Relaxed surfaces of Ni2Te3O8 (C2/c)

Miller indices refer to the conventional cell with roughly a = 12.4 Å, b = 5.2 Å, c = 11.5 Å, beta = 98.6°. A slab's termination, or an adsorbate's site, needn't be the most stable one. Unless it was free, the lattice is the bulk crystal's, which may come from another functional.

A (111) slab (24 Ni, 96 O and 36 Te atoms), relaxed in r2SCAN:
156
Lattice="12.5944 0 0 -0.4631 13.4497 0 0 0 26.6379" pbc="T T F"
Te 10.039 5.985 7.124
Te 9.808 12.71 7.124
O 11.501 0.876 7.18
O 8.628 4.348 7.229
O 11.269 7.601 7.18
O 8.396 11.072 7.229
O 8.779 0.37 7.406
O 8.548 7.095 7.406
Ni 8.787 2.302 7.514
Ni 8.555 9.027 7.514
O 0.362 3.011 7.842
O 0.131 9.736 7.842
O 4.155 2.348 7.898
O 3.923 9.073 7.898
Ni 2.313 2.617 8.13
Ni 2.082 9.341 8.13
O 6.985 2.721 8.161
O 6.753 9.446 8.161
Te 7.077 4.633 8.403
Te 6.845 11.358 8.403
O 10.203 2.736 8.72
O 9.971 9.461 8.72
Te 11.853 1.791 8.838
Te 11.622 8.516 8.838
O 10.568 5.639 8.901
O 10.336 12.363 8.901
O 1.804 1.052 9.132
Te 0.516 4.939 9.076
O 1.573 7.777 9.132
Te 0.285 11.664 9.076
O 2.259 4.197 9.259
O 2.028 10.921 9.259
Te 5.203 2.056 9.408
Te 4.972 8.781 9.408
O 5.434 3.956 9.822
O 5.202 10.681 9.822
O 8.089 4.595 9.987
O 7.857 11.32 9.987
Ni 10.083 4.144 10.149
Ni 9.852 10.868 10.149
O 12.186 3.716 10.249
O 11.955 10.441 10.249
O 3.721 2.289 10.731
O 3.49 9.014 10.731
Ni 3.5 4.346 10.815
O 0.636 5.973 10.752
O 3.459 6.345 10.76
Ni 3.268 11.071 10.815
O 0.404 12.698 10.752
O 3.227 13.07 10.76
Te 2.25 0.812 10.949
Te 2.018 7.537 10.949
Te 8.216 1.104 11.428
Te 7.985 7.829 11.428
Ni 6.73 4.305 11.497
O 6.489 6.367 11.548
Ni 6.498 11.03 11.497
O 6.258 13.091 11.548
O 6.781 2.299 11.602
O 9.56 2.731 11.567
O 6.549 9.024 11.602
O 9.329 9.455 11.567
O 10.611 4.981 12.092
O 10.38 11.705 12.092
Ni 0.134 4.568 12.178
Ni -0.097 11.293 12.178
O 2.09 4.166 12.27
O 1.859 10.891 12.27
O 4.816 4.69 12.464
O 4.585 11.415 12.464
Te 4.97 6.614 12.772
Te 4.738 13.339 12.772
O 7.979 4.569 13.041
O 7.747 11.294 13.041
O 8.679 0.821 13.233
O 8.448 7.546 13.233
Te 9.665 3.737 13.253
Te 9.434 10.461 13.253
Te 11.231 0.135 13.385
O 12.218 3.05 13.405
Te 11 6.859 13.385
O 11.986 9.775 13.405
O 0.092 6.027 13.597
O -0.139 12.752 13.597
Te 3.101 3.982 13.866
Te 2.87 10.707 13.866
O 3.255 5.906 14.174
O 3.023 12.631 14.174
O 5.98 6.43 14.367
O 5.749 13.155 14.367
O 10.054 5.615 14.546
Ni 7.937 6.028 14.46
O 9.823 12.34 14.546
Ni 7.705 12.753 14.46
O 1.522 1.572 15.036
O 1.29 8.297 15.036
O 11.337 1.141 15.071
O 1.582 4.23 15.09
Ni 1.341 6.291 15.141
O 11.105 7.865 15.071
O 1.35 10.954 15.09
Ni 1.109 13.016 15.141
Te 0.086 2.767 15.209
Te -0.145 9.492 15.209
Te 6.053 3.06 15.689
Te 5.821 9.784 15.689
Ni 4.571 6.25 15.823
Ni 4.34 12.975 15.823
O 4.581 1.582 15.907
O 4.612 4.251 15.878
O 7.435 4.623 15.886
O 4.35 8.307 15.907
O 4.381 10.976 15.878
O 7.204 11.348 15.886
O 8.711 0.155 16.389
O 8.479 6.88 16.389
Ni 10.582 6.453 16.489
Ni 10.351 13.177 16.489
O -0.018 6.001 16.651
O -0.25 12.726 16.651
O 2.637 6.64 16.816
O 2.406 13.365 16.816
Te 3.099 1.816 17.23
Te 2.868 8.54 17.23
O 5.812 6.4 17.379
O 5.58 13.124 17.379
O 6.498 2.819 17.506
O 6.267 9.544 17.506
Te 7.555 5.657 17.562
Te 7.323 12.382 17.562
O 10.098 4.958 17.737
O 9.866 11.682 17.737
Te 9.043 2.08 17.8
Te 8.812 8.805 17.8
O 10.694 1.136 17.918
O 10.463 7.86 17.918
Te 0.994 5.963 18.235
Te 0.763 12.688 18.235
O 1.318 1.15 18.476
Ni 5.989 1.255 18.508
O 1.086 7.875 18.476
Ni 5.758 7.98 18.508
O 4.148 1.523 18.739
O 3.916 8.248 18.739
O 7.94 0.86 18.796
O 7.709 7.585 18.796
Ni 12.11 1.569 19.124
Ni 11.878 8.294 19.124
O 12.117 3.502 19.232
O 11.886 10.226 19.232
O 12.037 6.248 19.408
O 11.806 12.973 19.408
O 9.396 2.995 19.458
Te 10.626 4.611 19.514
O 9.164 9.72 19.458
Te 10.394 11.336 19.514

A (110) slab (24 Ni, 96 O and 36 Te atoms), relaxed in r2SCAN:
156
Lattice="11.4714 0 0 1.8477 13.3302 0 0 0 29.0679" pbc="T T F"
O 2.861 2.818 7.114
O 3.785 9.483 7.114
Ni 4.443 2.358 8.014
Ni 5.367 9.023 8.014
Te 1.36 3.247 8.119
Te 2.283 9.912 8.119
O 0.657 1.53 8.434
O 8.139 3.576 8.409
O 1.581 8.195 8.434
O 9.063 10.241 8.409
O 6.264 1.65 8.488
O 7.188 8.315 8.488
Te 9.563 4.957 8.877
Te 10.487 11.622 8.877
O 3.799 0.883 9.104
O 4.768 3.904 9.122
O 4.723 7.548 9.104
O 5.692 10.569 9.122
Ni 10.427 1.582 9.562
O 10.628 3.578 9.596
O 11.137 6.196 9.568
Te 6.259 6.524 9.554
Ni 11.35 8.247 9.562
O 11.552 10.243 9.596
O 12.06 12.861 9.568
Te 7.183 13.189 9.554
Te 7.148 2.734 9.816
Te 8.072 9.399 9.816
O 2.179 3.08 9.872
O 3.103 9.745 9.872
Ni 2.037 0.982 10.038
O 2.682 5.689 10.009
Ni 2.961 7.647 10.038
O 3.606 12.354 10.009
O 8.549 1.539 10.264
O 9.473 8.204 10.264
O 8.512 5.416 10.371
O 9.436 12.081 10.371
Te 3.761 4.3 10.658
Te 4.685 10.965 10.658
O 5.936 0.958 11.014
O 5.327 5.59 11.04
O 6.86 7.623 11.014
O 6.251 12.256 11.04
O 0.177 0.955 11.076
O 1.101 7.62 11.076
Te 11.989 5.752 11.278
Te 12.913 12.417 11.278
Ni 7.819 0.259 11.693
Ni 8.743 6.924 11.693
O 2.816 1.051 11.926
O 3.74 7.716 11.926
O 10.498 6.231 12.354
O 11.422 12.896 12.354
Ni 4.572 0.313 12.567
Ni 5.496 6.978 12.567
Te 1.335 1.461 13.031
Te 2.259 8.126 13.031
O 1.663 6.284 13.224
O 2.587 12.949 13.224
O 7.963 1.633 13.25
O 7.389 6.24 13.298
O 8.887 8.298 13.25
O 8.313 12.905 13.298
Te 9.52 2.972 13.646
Te 10.443 9.637 13.646
O 4.837 1.779 13.923
O 4.759 5.6 13.868
O 5.76 8.444 13.923
O 5.683 12.265 13.868
Ni 11.234 6.253 14.245
Ni 12.157 12.918 14.245
O 11.094 4.187 14.341
Te 6.244 4.512 14.314
O 12.018 10.852 14.341
Te 7.168 11.177 14.314
O 10.561 1.581 14.375
O 11.485 8.246 14.375
O 2.225 1.033 14.727
O 2.758 3.639 14.693
O 3.149 7.698 14.727
O 3.681 10.304 14.693
Te 7.075 0.708 14.754
Ni 3.009 5.632 14.823
Te 7.999 7.373 14.754
Ni 3.933 12.297 14.823
O 8.483 3.441 15.145
O 9.406 10.106 15.145
O 9.484 6.285 15.2
O 10.408 12.95 15.2
Te 3.799 2.248 15.422
Te 4.723 8.913 15.422
O 5.356 3.587 15.818
O 1.109 5.601 15.844
O 6.854 5.645 15.77
O 6.28 10.252 15.818
O 2.033 12.266 15.844
O 7.778 12.31 15.77
Te 11.984 3.759 16.037
Te 12.908 10.424 16.037
Ni 8.747 4.907 16.501
Ni 9.671 11.572 16.501
O 3.745 5.654 16.714
O 4.669 12.319 16.714
O 10.503 4.169 17.142
O 11.427 10.834 17.142
Ni 5.5 4.961 17.375
Ni 6.423 11.626 17.375
Te 2.254 6.133 17.79
Te 3.178 12.798 17.79
O 1.67 4.265 17.991
O 8.916 6.295 18.027
O 2.594 10.93 17.991
O 9.84 12.96 18.027
O 7.383 4.263 18.054
O 8.307 10.928 18.054
Te 9.558 0.92 18.41
Te 10.481 7.585 18.41
O 5.731 6.469 18.697
O 6.655 13.134 18.697
O 4.77 3.681 18.804
O 5.694 10.347 18.804
Ni 11.282 4.238 19.029
Ni 12.206 10.903 19.029
O 11.561 6.196 19.058
O 12.485 12.861 19.058
O 11.14 2.14 19.196
O 12.064 8.805 19.196
Te 6.171 2.487 19.252
Te 7.095 9.152 19.252
O 2.691 1.642 19.472
Ni 2.892 3.638 19.506
Te 7.984 5.361 19.514
O 3.106 5.689 19.5
O 3.615 8.307 19.472
Ni 3.816 10.304 19.506
Te 8.907 12.026 19.514
O 4.03 12.354 19.5
O 8.551 1.316 19.946
O 9.475 7.981 19.946
O 9.52 4.337 19.964
O 10.444 11.002 19.964
Te 3.756 0.263 20.191
Te 4.68 6.928 20.191
O 7.055 3.57 20.58
O 1.191 3.69 20.634
O 7.979 10.235 20.58
O 2.114 10.355 20.634
O 5.18 1.644 20.659
O 6.104 8.309 20.659
Te 0.488 1.973 20.949
Te 1.412 8.638 20.949
Ni 8.876 2.863 21.054
Ni 9.8 9.528 21.054
O 10.458 2.402 21.954
O 11.382 9.067 21.954

A (100) slab (8 Ni, 32 O and 12 Te atoms), relaxed in r2SCAN:
52
Lattice="5.1988 0 0 0 11.4714 0 0 0 28.5547" pbc="T T F"
O 4.065 5.882 7.695
Te 0.415 4.965 8.067
O 4.95 3.612 9.138
O 0.763 6.328 9.439
O 4.289 0.445 9.501
Te 0.734 1.256 9.695
Te 4.137 7.248 9.738
O 3.382 5.75 10.56
O 1.665 11.319 10.608
O 2.576 2.565 10.965
Ni 4.208 3.888 10.988
O 2.584 8.29 11.036
Ni 0.894 9.661 11.231
Ni 3.413 0.626 11.304
O 5.155 7.8 11.33
O 0.036 2.036 11.369
Ni 1.627 6.411 11.371
O 0.764 4.652 11.698
O 4.329 10.36 11.819
Te 1.575 3.123 12.497
Te 3.514 8.87 12.659
O 3.325 4.093 12.842
O 1.797 9.727 12.986
O 2.789 0.918 13.222
O 2.286 6.662 13.251
Te 3.532 5.584 14.186
Te 1.667 11.43 14.368
O 2.41 4.625 15.333
O 2.913 10.352 15.304
O 3.401 7.288 15.569
O 1.874 1.45 15.713
Te 1.685 8.144 15.895
Te 3.623 2.42 16.057
O 0.87 6.654 16.736
O 4.435 0.891 16.856
O 5.163 3.507 17.186
O 0.044 9.214 17.225
Ni 3.571 10.603 17.183
Ni 1.786 4.917 17.251
Ni 4.304 7.353 17.324
O 2.615 8.724 17.518
Ni 0.991 1.655 17.566
O 2.622 2.978 17.59
O 3.533 5.695 17.947
O 1.817 11.264 17.994
Te 1.062 9.766 18.816
Te 4.465 4.287 18.86
O 0.91 5.098 19.054
O 4.436 10.687 19.115
O 0.248 1.931 19.417
Te 4.784 0.578 20.488
O 1.133 11.133 20.86

A (001) slab (8 Ni, 32 O and 12 Te atoms), relaxed in r2SCAN:
52
Lattice="5.1988 0 0 0 12.4129 0 0 0 25.0198" pbc="T T F"
O 5.181 4.389 7.343
O 2.575 10.588 7.34
Te 0.858 2.773 7.484
Te 3.453 8.972 7.485
O 4.453 2.097 8.279
O 1.849 8.299 8.281
O 3.003 5.867 8.507
O 0.4 12.071 8.502
Ni 3.623 4.034 8.578
Ni 1.019 10.237 8.576
O 1.86 3.088 9.047
O 4.455 9.292 9.047
Te 4.317 0.409 9.6
Te 1.716 6.613 9.603
O 4.419 4.057 10.344
O 1.816 10.265 10.342
O 0.233 1.325 10.839
O 2.827 7.534 10.842
Ni 0.955 3.2 10.885
Ni 3.55 9.408 10.883
O 1.857 5.054 11.026
O 4.452 11.262 11.021
Te 3.561 4.649 11.934
Te 0.957 10.857 11.931
O 2.642 2.951 12.214
O 0.037 9.16 12.212
O 5.162 3.253 12.807
O 2.557 9.462 12.806
Te 4.241 1.556 13.088
Te 1.638 7.764 13.086
O 0.746 1.151 13.998
O 3.342 7.359 13.994
Ni 1.649 3.005 14.136
Ni 4.244 9.213 14.135
O 2.372 4.879 14.178
O 4.966 11.088 14.18
O 3.383 2.148 14.678
O 0.78 8.356 14.676
Te 3.483 5.8 15.417
Te 0.882 12.004 15.419
O 0.744 3.121 15.973
O 3.339 9.325 15.973
Ni 4.18 2.176 16.444
Ni 1.576 8.379 16.442
O 4.799 0.341 16.518
O 2.196 6.546 16.513
O 3.35 4.114 16.738
O 0.746 10.315 16.741
Te 1.746 3.441 17.535
Te 4.341 9.64 17.536
O 2.624 1.825 17.68
O 0.018 8.024 17.677
